Relaxed crystal structures

Ca6Mg3Al (P21/m), relaxed in r2SCAN:
{"group": "P2_1/m", "cell": {"a": 9.764, "b": 5.624, "c": 12.184, "beta": 107.44}, "sites": [["Ca", "2e", 0.0268, 0.25, 0.4059], ["Ca", "2e", 0.2746, 0.25, 0.9975], ["Ca", "2e", 0.3517, 0.25, 0.3102], ["Ca", "2e", 0.4172, 0.25, 0.62], ["Ca", "2e", 0.6425, 0.25, 0.177], ["Ca", "2e", 0.8586, 0.25, 0.8248], ["Mg", "2e", 0.1288, 0.25, 0.7128], ["Mg", "2e", 0.7402, 0.25, 0.5216], ["Mg", "2e", 0.9496, 0.25, 0.1098], ["Al", "2e", 0.5658, 0.25, 0.8854]]}

MgZrIrAl (F-43m), relaxed in r2SCAN:
{"group": "F-43m", "cell": {"a": 6.417}, "sites": [["Al", "4a", 0, 0, 0], ["Zr", "4b", 0.5, 0.5, 0.5], ["Ir", "4c", 0.25, 0.25, 0.25], ["Mg", "4d", 0.75, 0.75, 0.75]]}

LiZrPtAl (F-43m), relaxed in r2SCAN:
{"group": "F-43m", "cell": {"a": 6.331}, "sites": [["Al", "4a", 0, 0, 0], ["Zr", "4b", 0.5, 0.5, 0.5], ["Pt", "4c", 0.25, 0.25, 0.25], ["Li", "4d", 0.75, 0.75, 0.75]]}

LiHfPtAl (F-43m), relaxed in HSEsol:
{"group": "F-43m", "cell": {"a": 6.247}, "sites": [["Al", "4a", 0, 0, 0], ["Hf", "4b", 0.5, 0.5, 0.5], ["Pt", "4c", 0.25, 0.25, 0.25], ["Li", "4d", 0.75, 0.75, 0.75]]}

LiHfNiAl (F-43m), relaxed in r2SCAN:
{"group": "F-43m", "cell": {"a": 6.073}, "sites": [["Al", "4a", 0, 0, 0], ["Hf", "4b", 0.5, 0.5, 0.5], ["Ni", "4c", 0.25, 0.25, 0.25], ["Li", "4d", 0.75, 0.75, 0.75]]}

LiHfPtGa (F-43m), relaxed in r2SCAN:
{"group": "F-43m", "cell": {"a": 6.264}, "sites": [["Ga", "4a", 0, 0, 0], ["Hf", "4b", 0.5, 0.5, 0.5], ["Pt", "4c", 0.25, 0.25, 0.25], ["Li", "4d", 0.75, 0.75, 0.75]]}

LiScAuAl (F-43m), relaxed in r2SCAN:
{"group": "F-43m", "cell": {"a": 6.4}, "sites": [["Al", "4a", 0, 0, 0], ["Sc", "4b", 0.5, 0.5, 0.5], ["Au", "4c", 0.25, 0.25, 0.25], ["Li", "4d", 0.75, 0.75, 0.75]]}

LiTiPtAl (F-43m), relaxed in r2SCAN:
{"group": "F-43m", "cell": {"a": 6.108}, "sites": [["Al", "4a", 0, 0, 0], ["Ti", "4b", 0.5, 0.5, 0.5], ["Pt", "4c", 0.25, 0.25, 0.25], ["Li", "4d", 0.75, 0.75, 0.75]]}

LiHfPtAl (P63mc), relaxed in r2SCAN:
{"group": "P6_3mc", "cell": {"a": 4.362, "c": 8.046}, "sites": [["Al", "2a", 0, 0, 0], ["Hf", "2b", "1/3", "2/3", 0.2044], ["Pt", "2b", "1/3", "2/3", 0.5476], ["Li", "2b", "1/3", "2/3", 0.873]]}

LiHfPtAl (F-43m), relaxed in r2SCAN:
{"group": "F-43m", "cell": {"a": 6.36}, "sites": [["Li", "4a", 0, 0, 0], ["Hf", "4b", 0.5, 0.5, 0.5], ["Pt", "4c", 0.25, 0.25, 0.25], ["Al", "4d", 0.75, 0.75, 0.75]]}
